Relaxed surfaces of Ge2P15Ag15N32 (I-4)

Miller indices refer to the conventional cell with roughly a = 9.8 Å, c = 15.0 Å. A slab's termination, or an adsorbate's site, needn't be the most stable one. Unless it was free, the lattice is the bulk crystal's, which may come from another functional.

A (101) slab (30 Ag, 4 Ge, 64 N and 30 P atoms), relaxed in r2SCAN with the first 53 atoms held:
128
Lattice="9.7857 0 0 -4.8929 8.9279 0 0 0 29.8542" pbc="T T F"
N 3.701 1.165 11.441
N 1.837 2.991 11.911
N 6.69 3.085 11.929
N 4.157 7.355 11.912
N -0.574 7.496 11.887
N 6.085 0.529 12.411
P 2.459 1.56 12.45
P 7.327 1.612 12.371
N 3.668 4.817 12.379
N -1.249 4.957 12.372
P -0.006 6.034 12.39
P 4.846 5.994 12.388
N 1.314 0.449 12.545
Ag 0 3.114 13.411
Ge 4.893 3.123 13.417
Ag -2.464 7.564 13.432
Ag 2.422 7.606 13.409
N 7.948 1.689 13.898
N 0.583 6.14 13.927
N 5.473 6.053 13.912
N 3.096 1.743 13.977
Ag 2.402 4.707 14.435
Ag -0.011 0.193 14.459
Ag 4.876 0.184 14.469
Ag -2.402 4.689 14.463
P 7.369 1.767 15.429
N 6.117 2.848 15.385
P 4.893 6.218 15.446
P 2.467 1.793 15.506
N 1.249 2.897 15.516
P 0 6.246 15.464
N -1.227 7.345 15.487
N 3.677 7.326 15.485
N 6.772 0.322 15.939
N 4.313 4.746 15.906
N 1.875 0.339 15.996
N -0.583 4.795 15.98
N -1.211 2.236 16.443
N 6.109 6.697 16.445
N 3.705 2.232 16.487
P 0.006 3.344 16.497
P 4.94 3.326 16.461
N 1.227 6.706 16.461
P -2.455 7.8 16.49
P 2.455 7.807 16.479
Ag 0 0.442 17.51
Ag 4.893 0.451 17.516
Ag -2.422 4.905 17.531
Ag 2.464 4.91 17.483
N 5.628 3.433 17.899
N 0.574 3.466 18.038
N -1.879 7.882 18.028
N 3.017 7.94 18.021
P 5.002 2.695 7.216
N -3.38 8.284 7.233
N -1.06 3.805 7.438
N 3.866 3.858 7.382
N 1.498 8.371 7.49
N -0.423 1.178 7.63
N -2.886 5.677 7.728
P -2.392 7.162 7.679
P -0.018 2.693 7.759
N 1.975 5.702 7.814
P 2.479 7.194 7.804
N 4.4 1.251 7.851
N 4.01 7.485 7.978
N 1.457 3.071 8.116
N -0.916 7.501 8.087
P -4.657 8.694 8.144
N 6.23 3.141 8.339
P 2.628 4.242 8.264
P 7.425 4.23 8.317
P 0.135 8.783 8.291
Ag 7.412 1.345 9.238
Ag 2.584 1.298 9.27
Ag 4.957 5.739 9.271
Ag 0.078 5.755 9.306
N -4.137 8.782 9.679
N 3.031 4.329 9.862
N -1.82 4.416 9.874
N 0.611 8.79 9.888
Ag 4.926 2.914 10.297
Ag -0.009 2.945 10.427
Ag -2.431 7.428 10.443
Ag 2.391 7.43 10.448
N 8.458 1.235 11.285
P 4.894 0.035 11.4
P 2.429 4.427 11.373
P -2.467 4.51 11.379
N 1.209 5.536 11.391
N 6.078 5.586 11.362
Ge -4.881 8.927 11.351
Ag 2.468 2.015 18.611
Ag 7.333 2.004 18.591
Ag 4.846 6.429 18.608
Ag 0.007 6.536 18.562
N 6.038 0.206 19.483
P -0.037 3.616 19.541
N -1.27 4.698 19.482
P 2.414 8.085 19.538
N 1.208 0.199 19.582
Ge 4.924 3.508 19.63
N 3.552 4.733 19.564
P -2.533 7.955 19.554
N -0.647 2.16 19.963
N 1.764 6.656 20.022
N -3.135 6.533 20.081
N 4.209 1.935 20.329
N 3.617 8.579 20.53
P -0.053 0.757 20.576
N 1.135 4.095 20.569
P -2.363 5.17 20.629
P 2.356 5.209 20.583
N -1.229 8.215 20.574
P 4.894 0.479 20.659
N 6.271 4.005 20.866
Ag 2.378 2.236 21.62
Ag 6.813 2.088 21.99
N -1.573 5.45 22.033
Ag 4.461 7.092 22.013
N 0.393 1.117 22.106
N 2.763 5.502 22.145
N 5.459 0.321 22.165
Ge -1.198 7.246 22.34
Ag -0.461 3.411 22.397
Ag 4.636 4.407 22.405
Ag 1.476 7.334 22.399
Ag -3.155 8.681 22.986

A (101) slab (30 Ag, 4 Ge, 64 N and 30 P atoms), relaxed in r2SCAN with the first 53 atoms held:
128
Lattice="9.7857 0 0 -4.8929 8.9279 0 0 0 29.8542" pbc="T T F"
N 3.701 1.165 11.441
N 1.837 2.991 11.911
N 6.69 3.085 11.929
N 4.157 7.355 11.912
N -0.574 7.496 11.887
N 6.085 0.529 12.411
P 2.459 1.56 12.45
P 7.327 1.612 12.371
N 3.668 4.817 12.379
N -1.249 4.957 12.372
P -0.006 6.034 12.39
P 4.846 5.994 12.388
N 1.314 0.449 12.545
Ag 0 3.114 13.411
Ge 4.893 3.123 13.417
Ag -2.464 7.564 13.432
Ag 2.422 7.606 13.409
N 7.948 1.689 13.898
N 0.583 6.14 13.927
N 5.473 6.053 13.912
N 3.096 1.743 13.977
Ag 2.402 4.707 14.435
Ag -0.011 0.193 14.459
Ag 4.876 0.184 14.469
Ag -2.402 4.689 14.463
P 7.369 1.767 15.429
N 6.117 2.848 15.385
P 4.893 6.218 15.446
P 2.467 1.793 15.506
N 1.249 2.897 15.516
P 0 6.246 15.464
N -1.227 7.345 15.487
N 3.677 7.326 15.485
N 6.772 0.322 15.939
N 4.313 4.746 15.906
N 1.875 0.339 15.996
N -0.583 4.795 15.98
N -1.211 2.236 16.443
N 6.109 6.697 16.445
N 3.705 2.232 16.487
P 0.006 3.344 16.497
P 4.94 3.326 16.461
N 1.227 6.706 16.461
P -2.455 7.8 16.49
P 2.455 7.807 16.479
Ag 0 0.442 17.51
Ag 4.893 0.451 17.516
Ag -2.422 4.905 17.531
Ag 2.464 4.91 17.483
N 5.628 3.433 17.899
N 0.574 3.466 18.038
N -1.879 7.882 18.028
N 3.017 7.94 18.021
P 4.999 2.695 7.216
N -3.381 8.284 7.232
N -1.063 3.805 7.436
N 3.861 3.857 7.381
N 1.496 8.371 7.488
N -0.425 1.178 7.629
N -2.887 5.677 7.729
P -2.394 7.162 7.68
P -0.021 2.693 7.759
N 1.972 5.702 7.813
P 2.477 7.194 7.802
N 4.398 1.252 7.852
N 4.008 7.485 7.977
N 1.453 3.072 8.12
N -0.917 7.502 8.087
P -4.659 8.694 8.143
N 6.227 3.141 8.34
P 2.625 4.242 8.264
P 7.423 4.23 8.317
P 0.133 8.783 8.291
Ag 7.411 1.345 9.238
Ag 2.583 1.297 9.269
Ag 4.955 5.74 9.272
Ag 0.076 5.757 9.308
N -4.138 8.782 9.678
N 3.03 4.33 9.861
N -1.821 4.415 9.874
N 0.611 8.79 9.887
Ag 4.925 2.914 10.297
Ag -0.009 2.946 10.427
Ag -2.432 7.428 10.444
Ag 2.391 7.43 10.448
N 8.458 1.235 11.285
P 4.894 0.035 11.4
P 2.429 4.427 11.373
P -2.467 4.51 11.379
N 1.209 5.536 11.391
N 6.078 5.586 11.363
Ge -4.881 8.927 11.35
Ag 2.461 2.009 18.609
Ag 7.328 2.004 18.597
Ag 4.839 6.433 18.622
Ag -0.003 6.52 18.566
N 6.031 0.2 19.484
P -0.035 3.61 19.542
N -1.27 4.693 19.481
P 2.406 8.076 19.538
N 1.202 0.192 19.583
Ge 4.916 3.504 19.629
N 3.55 4.735 19.566
P -2.536 7.952 19.556
N -0.648 2.154 19.957
N 1.756 6.648 20.008
N -3.134 6.527 20.07
N 4.196 1.928 20.318
N 3.611 8.572 20.523
P -0.062 0.748 20.573
N 1.137 4.086 20.57
P -2.366 5.168 20.628
P 2.35 5.212 20.584
N -1.239 8.213 20.58
P 4.883 0.474 20.661
N 6.266 4.004 20.859
Ag 2.363 2.232 21.615
Ag 6.749 2.116 22.024
N -1.584 5.439 22.033
N 0.374 1.109 22.107
N 2.755 5.506 22.149
Ag 4.382 7.148 22.104
N 5.459 0.325 22.163
Ag -0.491 3.379 22.397
Ag 4.644 4.441 22.395
Ge -1.234 7.234 22.355
Ag 1.433 7.322 22.432
Ag -3.167 8.689 22.994

A (100) slab (45 Ag, 6 Ge, 96 N and 45 P atoms), relaxed in r2SCAN with the first 112 atoms held:
192
Lattice="9.7857 0 0 0 14.9356 0 0 0 31.5505" pbc="T T F"
N 1.216 0.915 11.456
N 6.12 0.931 11.465
N 1.192 8.48 11.463
N 6.207 8.487 11.618
N 3.014 2.773 12.131
N 7.91 2.818 12.093
N 9.212 6.553 12.098
N 3.056 10.265 12.07
N 7.989 10.354 12.107
N 9.206 13.923 12.074
N 4.31 14.004 12.109
N 4.157 6.449 12.197
N 6.081 4.67 12.72
N 1.225 12.05 12.679
N 1.211 4.65 12.758
N 6.142 12.162 12.762
Ag 2.471 0.011 13.346
Ag 0.011 1.853 13.298
Ag 4.91 1.851 13.285
P 2.417 3.702 13.349
P 7.319 3.766 13.299
P 4.846 5.572 13.341
P 9.779 5.606 13.32
Ag 2.422 7.479 13.311
P 2.476 11.17 13.308
P 0.047 13.039 13.317
P 4.899 13.074 13.337
Ag 7.357 14.925 13.304
Ag 7.322 7.457 13.354
Ag 4.882 9.321 13.359
Ag 9.769 9.319 13.373
P 7.36 11.233 13.358
N 8.537 4.695 13.896
N 3.682 12.118 13.9
N 8.598 12.138 13.938
N 3.668 4.582 13.978
N 0.583 6.537 14.549
N 1.879 10.241 14.527
N 0.736 13.917 14.461
N 1.837 2.797 14.587
N 6.69 2.886 14.551
N 5.473 6.455 14.584
N 6.768 10.286 14.565
N 5.467 14.021 14.559
N 8.471 1.019 15.04
N 3.701 1.013 15.195
N 3.677 8.383 15.202
N 8.559 8.399 15.193
P 7.327 1.896 15.728
Ge 0 0 15.775
P 4.893 0.033 15.775
P 2.459 1.896 15.823
Ag 0 3.723 15.775
Ge 4.893 3.734 15.775
Ag 2.402 5.617 15.759
Ag 7.383 5.617 15.792
P 4.893 7.434 15.775
P 0 7.468 15.775
P 2.455 9.33 15.769
P 7.331 9.33 15.782
Ag 0 11.213 15.775
Ag 4.893 11.202 15.775
Ag 2.477 13.082 15.786
Ag 7.309 13.082 15.764
N 6.109 8.383 16.349
N 6.085 1.013 16.355
N 1.227 8.399 16.358
N 1.314 1.019 16.511
N 7.948 2.797 16.963
N 3.096 2.886 17
N 4.313 6.455 16.967
N 9.203 6.537 17.002
N 7.906 10.241 17.024
N 3.017 10.286 16.986
N 4.319 14.021 16.991
N 9.05 13.917 17.09
N 6.117 4.582 17.572
N 1.188 12.138 17.613
N 1.249 4.695 17.655
N 6.103 12.118 17.651
Ag 7.314 0.011 18.204
P 7.369 3.702 18.201
P 0.006 5.606 18.23
P 4.94 5.572 18.21
Ag 2.464 7.457 18.197
Ag 7.364 7.479 18.239
Ag 0.017 9.319 18.178
Ag 4.904 9.321 18.191
P 2.426 11.233 18.192
P 7.31 11.17 18.242
P 9.738 13.039 18.234
P 4.886 13.074 18.213
Ag 2.429 14.925 18.247
Ag 4.876 1.851 18.266
Ag 9.775 1.853 18.252
P 2.467 3.766 18.251
N 8.575 4.65 18.793
N 3.705 4.67 18.831
N 3.644 12.162 18.789
N 8.561 12.05 18.871
N 6.772 2.773 19.419
N 5.628 6.449 19.354
N 1.797 10.354 19.444
N 5.475 14.004 19.441
N 1.875 2.818 19.458
N 0.574 6.553 19.452
N 6.73 10.265 19.48
N 0.58 13.923 19.476
N 3.579 8.487 19.933
N 3.666 0.931 20.085
N 8.57 0.915 20.094
N 8.594 8.48 20.088
N 9.039 13.832 7.398
N 2.88 9.878 7.573
N 1.329 12.146 7.844
N 6.287 12.215 8.01
Ag 7.878 0.394 8.235
Ag 1.739 7.97 8.275
P 2.427 11.169 8.415
P 0.156 13.068 8.402
P 4.887 13.097 8.364
Ag 4.771 9.631 8.531
Ag 5.431 1.868 8.554
P 7.237 11.532 9.033
N 3.741 12.004 9.054
N 8.866 11.655 9.168
Ag 6.26 5.45 9.57
N 0.557 6.5 9.632
N 6.932 2.946 9.651
N 6.717 10.158 9.67
N 0.646 13.928 9.712
N 5.551 13.984 9.677
Ag 8.901 4.715 9.803
N 1.686 10.358 9.812
N 3.619 8.437 10.163
N 3.699 0.89 10.291
N 8.589 0.924 10.322
N 8.742 8.679 10.318
Ge 9.71 10.355 10.286
Ag 2.376 5.682 10.821
Ge 5.008 7.296 10.755
Ag 2.432 13.023 10.847
P 9.765 14.861 10.836
P 7.378 1.927 10.863
Ag 4.875 3.653 10.916
P 0.076 7.395 10.865
P 2.486 9.282 10.902
Ag 7.3 13.202 10.876
P 4.956 14.898 10.872
P 7.343 9.334 10.982
Ag 4.846 11.25 10.977
P 2.649 1.467 11.306
P 7.136 1.467 20.245
Ag 4.911 3.653 20.634
P 2.442 9.334 20.568
P 7.299 9.282 20.649
Ag 4.94 11.25 20.573
P 2.408 1.927 20.688
Ag 7.41 5.682 20.729
P 9.71 7.395 20.685
Ag 7.353 13.023 20.703
Ag 2.486 13.202 20.675
P 0.021 14.861 20.714
P 4.829 14.898 20.679
Ge 4.778 7.296 20.796
N 1.197 0.924 21.228
N 1.044 8.679 21.232
N 6.087 0.89 21.26
Ge 0.076 10.355 21.264
N 6.167 8.437 21.387
Ag 0.884 4.715 21.747
N 8.099 10.358 21.738
N 9.14 13.928 21.838
N 2.854 2.946 21.899
N 9.228 6.5 21.919
N 3.069 10.158 21.88
N 4.235 13.984 21.874
Ag 3.526 5.45 21.981
N 0.92 11.655 22.382
P 2.549 11.532 22.517
N 6.045 12.004 22.496
Ag 4.355 1.868 22.997
Ag 5.014 9.631 23.02
P 7.359 11.169 23.135
P 9.629 13.068 23.149
P 4.899 13.097 23.187
Ag 1.907 0.394 23.315
Ag 8.047 7.97 23.275
N 3.499 12.215 23.541
N 8.457 12.146 23.707
N 6.906 9.878 23.977
N 0.747 13.832 24.152

A (101) slab (30 Ag, 4 Ge, 64 N and 30 P atoms), relaxed in r2SCAN with the first 60 atoms held:
128
Lattice="9.7857 0 0 -4.8929 8.9279 0 0 0 29.9065" pbc="T T F"
N -4.157 8.796 11.69
N 3.014 4.317 11.819
N -1.875 4.375 11.812
N 0.574 8.829 11.829
Ag 0.011 2.908 12.291
Ag 4.91 2.913 12.279
Ag -2.416 7.372 12.341
Ag 2.416 7.384 12.323
Ge 0 0 13.348
N 8.471 1.255 13.291
P 2.417 4.426 13.348
P -2.467 4.507 13.34
P 4.893 0.028 13.366
N 3.701 1.165 13.417
N 1.211 5.543 13.372
N 6.081 5.581 13.351
N 1.837 2.991 13.887
N 6.69 3.085 13.905
N 4.157 7.355 13.889
N -0.574 7.496 13.863
P 7.327 1.612 14.347
N -1.249 4.957 14.348
N 6.085 0.529 14.388
P 2.459 1.56 14.426
N 3.668 4.817 14.355
P -0.006 6.034 14.366
P 4.846 5.994 14.365
N 1.314 0.449 14.521
Ag 0 3.114 15.388
Ge 4.893 3.123 15.394
Ag -2.464 7.564 15.409
Ag 2.422 7.606 15.385
N 7.948 1.689 15.874
N 0.583 6.14 15.904
N 5.473 6.053 15.888
N 3.096 1.743 15.953
Ag -0.011 0.193 16.435
Ag 4.876 0.184 16.445
Ag -2.402 4.689 16.44
Ag 2.402 4.707 16.412
P 7.369 1.767 17.406
N 6.117 2.848 17.362
P 0 6.246 17.44
P 4.893 6.218 17.422
P 2.467 1.793 17.482
N 1.249 2.897 17.492
N -1.227 7.345 17.463
N 3.677 7.326 17.462
N 6.772 0.322 17.916
N 4.313 4.746 17.882
N 1.875 0.339 17.972
N -0.583 4.795 17.956
N -1.211 2.236 18.42
P 4.94 3.326 18.437
N 1.227 6.706 18.438
N 6.109 6.697 18.421
N 3.705 2.232 18.463
P 0.006 3.344 18.473
P -2.455 7.8 18.466
P 2.455 7.807 18.455
Ag 0.235 1.173 6.63
Ag 6.865 3.768 7.283
Ag 4.074 0.098 7.443
Ag 2.651 2.62 7.399
Ge 4.959 7.767 7.408
N 0.492 3.026 7.648
Ag -0.54 5.206 7.584
N 5.233 2.368 7.704
N -1.758 7.011 7.706
Ag 4.514 5.28 7.92
N 3.253 7.173 7.855
Ag 7.219 1.035 8.078
N -3.787 8.073 9.107
P 0.017 2.744 9.196
P -2.4 7.054 9.179
P 4.861 2.588 9.287
N -1.284 3.739 9.314
N 3.659 3.737 9.313
P 2.495 7.163 9.334
N 1.229 8.22 9.304
N -0.522 1.199 9.581
N -3.081 5.631 9.72
N 4.253 1.167 9.837
N 1.9 5.697 9.756
P 4.926 8.708 10.239
N 6.095 3.079 10.293
N 1.185 3.164 10.294
P 2.425 4.247 10.278
P 7.298 4.216 10.284
N -1.282 7.573 10.317
P -0.012 8.654 10.293
N 3.644 7.679 10.412
Ag 2.443 1.316 11.228
Ag 7.399 1.32 11.216
Ag 0.018 5.775 11.187
Ag 4.902 5.809 11.228
Ag 0.006 0.417 19.437
Ag 4.896 0.416 19.402
Ag -2.456 4.845 19.4
Ag 2.483 4.859 19.402
N 5.602 3.429 19.904
N 0.631 3.477 19.986
N -1.833 7.872 19.974
N 3.018 7.942 19.99
Ag 2.492 2.028 20.549
Ag 0.068 6.523 20.47
Ag 4.942 6.541 20.483
Ag 7.456 2.078 20.58
N 1.351 0.199 21.53
P -2.377 7.98 21.533
P 0.133 3.554 21.568
P 2.549 8.071 21.571
N 6.286 0.322 21.689
Ge 5.009 3.543 21.659
N -0.924 4.817 21.699
N 3.873 4.967 21.758
N -0.485 2.132 22.013
P 4.789 0.571 22.11
P -2.416 5.077 22.14
P 2.375 5.197 22.091
N -2.963 6.553 22.06
N 1.844 6.68 22.092
N 4.217 2.012 22.201
N 1.435 3.993 22.426
N -1.06 8.302 22.418
N 3.811 8.466 22.444
P 0.059 0.656 22.477
N 6.491 3.906 22.612

A (110) slab (30 Ag, 4 Ge, 64 N and 30 P atoms), relaxed in r2SCAN with the first 56 atoms held:
128
Lattice="10.1808 0 0 -0.7747 10.1513 0 0 0 27.4614" pbc="T T F"
P 0 0 11.13
P 5.091 0.048 11.124
Ag 7.434 2.546 11.13
Ge 4.703 5.076 11.13
P 9.746 5.071 11.136
Ag 1.972 7.606 11.13
Ag 7.066 7.61 11.1
Ag 2.356 2.527 11.16
N 4.941 6.831 11.539
N 0.187 1.571 11.585
N 5.301 1.605 11.589
N -0.244 6.644 11.576
N -0.035 4.108 12.408
N -0.401 9.184 12.409
N 4.662 9.278 12.453
N 5.172 4.083 12.579
Ag 7.66 0.004 12.817
P 4.516 7.664 12.835
Ag 1.73 10.13 12.84
P -0.189 2.535 12.87
P 4.935 2.536 12.902
Ag 2.159 5.056 12.889
Ag 7.258 5.107 12.874
P 9.589 7.609 12.861
N 3.388 2.167 13.337
N 8.45 2.212 13.342
N 2.963 7.314 13.269
N 8.034 7.325 13.324
N 0.821 2.231 14.136
N 0.424 7.299 14.12
N 5.921 2.143 14.185
N 5.46 7.383 14.157
Ge 5.09 0 14.59
P 2.376 2.515 14.59
P 7.469 2.521 14.625
Ag -0.387 5.076 14.59
Ag 4.715 5.105 14.595
P 1.983 7.587 14.554
P 7.03 7.636 14.59
Ag 9.378 10.137 14.584
N 2.541 4.088 15.044
N 2.242 9.16 14.995
N 7.163 9.221 15.022
N 7.638 4.098 15.06
N 2.8 1.532 15.843
N 2.366 6.633 15.838
N 7.817 1.564 15.91
N 7.417 6.659 15.855
Ag -0.174 2.539 16.29
Ag 4.914 2.58 16.339
P 2.161 5.071 16.309
P 7.252 5.087 16.318
Ag 9.57 7.601 16.306
P 1.775 10.113 16.278
P 6.811 10.14 16.345
Ag 4.508 7.589 16.363
Ge 2.324 5.165 6.154
N 1.787 6.897 6.48
N 0.8 2.069 6.929
N 5.926 1.921 7.101
Ag 4.772 9.875 7.077
N 5.38 7.396 7.237
Ag 9.896 0.22 7.396
Ag 4.659 5.226 7.559
P 1.923 7.581 7.864
P 1.858 2.501 7.953
P 7.058 2.466 7.996
N 2.336 4.148 8.02
N 7.645 3.949 8.059
P 6.696 7.633 8.055
N 2.028 9.133 8.084
N 7.282 9.144 8.175
N 7.667 6.541 8.731
N 2.788 1.561 8.894
N 7.965 1.517 8.981
N 2.277 6.639 9.106
Ag 4.855 2.572 9.234
Ag 9.947 2.671 9.245
P 7.303 4.971 9.278
Ag 9.588 7.687 9.333
Ag 4.527 7.641 9.434
P 1.754 10.129 9.386
P 2.018 5.037 9.464
P 6.869 10.128 9.457
N 5.722 4.774 9.62
N 0.463 4.788 9.794
N 0.199 9.84 9.824
N 5.32 9.891 9.864
N 2.779 9.863 10.625
N 2.99 4.644 10.655
N 8.196 4.761 10.65
N 7.865 9.793 10.707
N 0.236 9.795 16.624
N 0.597 4.78 16.711
N 5.199 9.856 16.662
N 5.695 4.749 16.751
N 3.134 4.768 17.577
N 8.249 4.806 17.573
N 2.725 9.804 17.566
N 7.633 9.768 17.671
P -0.39 5.123 17.986
P 4.257 10.093 18.019
Ag 7.351 2.681 18.139
P 4.692 5.009 18.05
Ge 9.379 10.098 18.12
Ag 2.273 2.628 18.155
Ag 1.888 7.751 18.265
N -0.132 6.689 18.409
N 5.329 1.504 18.465
N 4.981 6.585 18.487
Ag 7.016 7.704 18.487
N 0.242 1.709 18.567
N 4.989 3.994 19.279
N 0.017 4.222 19.298
N 4.665 9.109 19.258
P 4.412 2.498 19.4
P 4.086 7.59 19.417
P 9.585 2.725 19.459
P 9.227 7.551 19.559
N -0.379 9.056 19.574
Ag 7.444 0.406 19.968
Ag 1.913 5.277 20.083
Ag 2.231 0.106 20.218
N 3.285 2.017 20.33
N 8.372 2.469 20.4
N 2.977 7.166 20.395
N 8.167 6.922 20.487
Ag 7.798 4.774 20.613

A (103) slab (45 Ag, 6 Ge, 96 N and 45 P atoms), relaxed in r2SCAN with the first 84 atoms held:
192
Lattice="9.7857 0 0 -4.8929 16.469 0 0 0 28.7871" pbc="T T F"
N -0.736 5.139 11.581
N 4.319 5.274 11.629
N -3.014 13.504 11.58
N 1.875 13.49 11.637
Ge 0 6.772 11.893
P 4.893 6.788 11.923
P -2.417 15.011 11.856
P 2.467 14.995 11.935
Ag 0.011 9.82 12.422
Ag 4.91 9.832 12.414
N -3.668 15.97 12.355
Ag 2.491 1.557 12.47
Ag 7.295 1.587 12.454
N 3.701 7.749 12.533
N -1.314 7.89 12.468
N 1.249 15.948 12.493
N 0.58 3.014 12.669
N 5.475 3.083 12.726
N -1.875 11.332 12.735
N 3.014 11.278 12.713
Ag 2.429 4.565 13.004
Ag 7.314 4.612 13.004
Ag 0 12.826 13.003
Ag 4.893 12.832 13.013
N -1.211 14.913 12.969
N 3.705 14.889 13.004
N 1.314 6.579 13.135
N 6.085 6.715 13.059
P 4.94 15.851 13.526
P 2.459 7.59 13.605
P 7.327 7.674 13.562
P 0.006 15.848 13.566
N 9.206 0.89 13.75
N 4.31 0.896 13.838
N 1.837 9.1 13.848
N 6.69 9.172 13.91
P 0 2.396 14.082
P 4.893 2.411 14.112
P 2.417 10.613 14.093
P -2.467 10.687 14.127
N 8.57 3.338 14.667
N 3.666 3.353 14.678
Ag -0.011 5.405 14.668
Ag 4.876 5.392 14.673
N 1.211 11.57 14.67
N 6.081 11.614 14.67
Ag -2.416 13.669 14.684
Ag 2.416 13.689 14.674
N -4.157 15.229 14.827
N -1.837 6.982 14.925
N 3.096 6.99 15.021
N 0.574 15.188 14.964
Ag 2.471 0.22 15.239
Ag 7.357 0.248 15.2
N 1.216 2.315 15.187
N 6.12 2.314 15.206
Ag 0 8.46 15.211
Ge 4.893 8.466 15.221
N 3.668 10.452 15.162
N -1.249 10.576 15.225
P 2.438 3.25 15.774
P 7.348 3.262 15.769
P -0.006 11.502 15.777
P 4.846 11.468 15.755
N 6.772 4.782 16.017
N 4.157 12.886 16.018
N 1.875 4.768 16.075
N -0.574 13.021 16.067
P 7.369 6.289 16.293
Ge 4.893 14.52 16.331
P 2.467 6.273 16.372
P 0 14.535 16.36
N 6.117 7.248 16.792
Ag 0.011 1.099 16.859
Ag 4.91 1.11 16.851
N 1.249 7.226 16.93
Ag -2.402 9.304 16.907
Ag 2.402 9.334 16.892
N 3.579 15.637 16.905
N -1.192 15.496 16.97
N 3.014 2.556 17.15
N 5.473 10.762 17.106
N 7.91 2.61 17.172
N 0.583 10.83 17.163
N 6.528 5.903 7.036
Ge 0.211 15.742 7.062
Ag 7.513 4.158 7.765
P 7.056 7.134 7.811
Ag 4.605 5.218 7.904
Ag 4.739 2.4 8.001
Ag -2.518 10.609 8.05
N 1.943 15.607 8.002
Ag 1.537 13.548 8.127
Ag -3.77 13.722 8.061
N -1.167 7.284 8.168
N 6.158 8.362 8.236
Ag 2.508 10.483 8.19
N 4.094 0.208 8.276
N 0.695 11.706 8.258
N 5.444 11.756 8.283
N 3.059 3.839 8.412
N -3.442 15.78 8.351
Ge 0.353 0.802 8.492
N 3.632 7.224 8.542
N -0.627 9.737 9.149
P -2.15 16.451 9.108
P 4.809 8.111 9.18
N 1.976 1.501 9.343
P -0.49 8.177 9.308
P 2.311 16.387 9.316
N 6.716 1.418 9.367
Ag 2.303 5.808 9.469
N 4.229 9.642 9.46
P 0.062 11.225 9.634
P 7.371 2.913 9.728
P 2.488 3.047 9.726
P 4.902 11.177 9.67
N 1.206 3.921 10.236
N -1.202 12.075 10.237
N 6.121 3.825 10.297
Ag 7.248 5.88 10.267
N 0.574 7.489 10.255
N 3.681 12.1 10.285
Ag -0.054 14.134 10.251
Ag 4.802 14.21 10.356
N -1.738 15.678 10.501
N 3.028 15.692 10.545
N 5.513 7.466 10.568
Ag 2.397 8.812 10.649
Ag 4.951 0.753 10.81
N 8.598 2.661 10.768
Ag -2.448 8.973 10.776
N 1.189 11.006 10.847
N 6.122 11.008 10.822
N 3.646 2.813 10.877
P -0.034 3.695 11.305
P -2.426 11.996 11.31
P 2.449 11.967 11.332
P 4.887 3.778 11.361
Ag -0.052 4.089 17.332
Ag -2.51 12.324 17.34
Ag 2.333 12.39 17.315
N -1.232 6.174 17.408
N 3.693 6.172 17.421
Ag 4.853 4.151 17.546
N 1.214 14.43 17.451
N -3.582 14.362 17.647
P -0.004 7.091 17.934
P 4.915 7.076 18.017
P 2.371 15.478 17.952
P -2.369 15.378 18.123
N 4.303 8.634 18.233
N 1.812 0.406 18.296
N 6.675 0.467 18.34
N -0.526 8.601 18.287
P 2.532 1.838 18.539
P 7.32 1.914 18.55
P 0.142 10.048 18.537
P 5.031 10.055 18.522
N 6.22 2.908 19.232
N 0.665 6.365 19.193
Ag 5.092 13.185 19.174
N 1.477 2.836 19.327
N 2.954 14.701 19.339
N 3.868 1.6 19.429
N 5.38 6.354 19.372
N 1.565 9.991 19.402
N -1.008 10.828 19.412
N 4.042 11.122 19.36
N 8.676 1.854 19.536
N 6.276 9.974 19.513
Ag 7.221 5.014 19.601
P 2.485 11.276 19.557
N -1.808 14.902 19.56
Ag 4.834 16.123 19.558
P -0.029 3 19.664
Ag -1.243 12.902 19.671
Ag 2.495 7.912 19.857
P 4.793 2.796 20.002
P -2.077 9.815 20.093
P 1.789 14.04 20.228
N 1.963 12.46 20.445
N -0.418 4.311 20.494
P 0.564 5.624 20.561
Ag 6.551 7.428 20.716
Ag 3.736 5.734 20.826
N 0.598 14.711 20.872
Ge -0.935 15.871 20.906
N 4.402 3.714 21.143
N -1.768 8.912 21.303
N 1.463 6.057 21.753
Ag -0.053 7.758 21.759
